Relaxed point defects in Hf3Si2 (P4/mbm)

Each is one defect in a periodic cell, named by the atoms that it adds and removes. Nearby atoms may have rearranged, and its site needn't be the most stable one. Unless it was free, the lattice is the bulk crystal's, which may come from another functional.

In in place of one Si atom (Hf36InSi23), relaxed in r2SCAN:
60
Lattice="7.0014 7.0014 0 -7.0014 7.0014 0 0 0 10.9753" pbc="T T T"
Si 0.869 2.636 0
Hf -3.5 3.517 0
Si -0.865 4.37 0
Si -4.375 6.127 0
In 2.614 6.115 0
Hf -6.985 7.002 0
Hf -0.074 7.026 0
Si -2.65 7.852 0
Si 4.425 7.926 0
Si 0.871 9.634 0
Hf -3.476 10.428 0
Si -0.868 11.373 0
Hf -1.209 2.292 1.845
Hf -2.292 5.781 1.83
Hf -4.721 8.21 1.83
Hf -1.211 9.291 1.832
Hf 1.213 11.715 1.834
Hf 1.152 4.653 1.888
Hf 4.793 5.79 1.876
Hf 2.29 8.294 1.876
Si 2.636 6.137 3.624
Si 0.866 2.621 3.682
Hf -3.502 3.505 3.681
Si -0.88 4.366 3.682
Si -4.366 6.136 3.659
Hf -6.997 7 3.681
Hf -0.005 7.002 3.657
Si -2.636 7.867 3.651
Si 4.37 7.87 3.668
Si 0.861 9.643 3.682
Hf -3.501 10.498 3.657
Si -0.859 11.363 3.682
Hf -1.215 2.286 5.488
Hf 1.224 4.725 5.488
Hf -2.294 5.803 5.488
Hf 4.703 5.788 5.488
Hf -4.699 8.208 5.488
Hf 2.287 8.204 5.488
Hf -1.229 9.274 5.488
Hf 1.223 11.725 5.488
Si 0.866 2.621 7.293
Hf -3.502 3.505 7.294
Si -0.88 4.366 7.293
Si -4.366 6.136 7.317
Hf -6.997 7 7.294
Hf -0.005 7.002 7.318
Si -2.636 7.867 7.324
Si 4.37 7.87 7.308
Si 0.861 9.643 7.294
Hf -3.501 10.498 7.318
Si -0.859 11.363 7.294
Si 2.636 6.137 7.352
Hf -1.209 2.292 9.13
Hf 1.152 4.653 9.087
Hf -2.292 5.781 9.146
Hf 4.793 5.79 9.1
Hf -4.721 8.21 9.146
Hf 2.29 8.294 9.1
Hf -1.211 9.291 9.144
Hf 1.213 11.715 9.142
